Relaxed structures: Fm-3m HfN(100) on Cmcm TaB(010)

1 cell of HfN(100) on 1 of TaB(010), with [01-1] along [001]; the film is strained by +2.5% and −1.3% in the plane and +0.0% along its normal. The learned potential PET-MAD placed the film on the substrate, for up to three pairs of terminations. DFT then relaxed up to 6 Å on each side of the interface, with the rest of the substrate held and the rest of the film rigid, and the same atoms of each slab alone.

The interface (6 B, 6 Hf, 6 N and 6 Ta atoms), relaxed in r2SCAN+rVV10:
24
Lattice="3.1503 0 0 0 3.2729 0 0 0 38.4" pbc="T T F"
Ta 0.785 3.272 6.939
B 2.361 1.633 7.696
B 0.786 1.635 8.674
Ta 2.364 3.271 9.433
Ta 0.788 1.637 11.239
B 2.363 0 11.967
B 0.788 0 13.012
Ta 2.363 1.637 13.749
Ta 0.788 0.001 15.556
B 2.363 1.637 16.305
B 0.788 1.637 17.366
Ta 2.363 0.001 18.079
Hf 0.788 1.637 20.059
N 2.363 0.001 20.276
Hf 2.363 0.001 22.441
N 0.788 1.638 22.391
N 2.363 0.001 24.678
Hf 0.788 1.638 24.697
Hf 2.363 0.002 26.923
N 0.788 1.638 26.923
N 2.367 0.001 29.193
Hf 0.79 1.637 29.169
Hf 2.368 0.001 31.324
N 0.794 1.637 31.517

The strained slab of Fm-3m HfN(100) alone (6 Hf and 6 N atoms), relaxed in r2SCAN+rVV10:
12
Lattice="3.1503 0 0 0 3.2729 0 0 0 25.6" pbc="T T F"
N 2.36 0.006 7.136
Hf 0.785 1.642 7.312
N 0.784 1.642 9.397
Hf 2.36 0.006 9.496
Hf 0.784 1.643 11.634
N 2.36 0.006 11.74
Hf 2.36 0.006 13.921
N 0.784 1.643 13.921
N 2.363 0.006 16.191
Hf 0.787 1.642 16.167
Hf 2.365 0.006 18.323
N 0.791 1.642 18.515

The interface (6 B, 6 Hf, 6 N and 6 Ta atoms), relaxed in r2SCAN+rVV10:
24
Lattice="3.1503 0 0 0 3.2729 0 0 0 38.4" pbc="T T F"
B 0.791 3.272 6.757
Ta 2.366 1.635 7.133
Ta 0.788 3.272 9.037
B 2.363 1.635 9.715
B 0.787 1.636 10.798
Ta 2.363 0 11.517
Ta 0.787 1.637 13.316
B 2.363 0 14.062
B 0.788 0 15.134
Ta 2.363 1.637 15.833
Ta 0.788 0.001 18
B 2.363 1.638 18.019
N 0.788 0.002 20.34
Hf 2.363 1.638 20.256
N 2.363 1.638 22.546
Hf 0.788 0.002 22.632
Hf 2.363 1.639 24.826
N 0.788 0.002 24.864
Hf 0.789 0.003 27.083
N 2.364 1.639 27.083
Hf 2.366 1.638 29.329
N 0.792 0.002 29.354
Hf 0.794 0.002 31.485
N 2.37 1.638 31.677
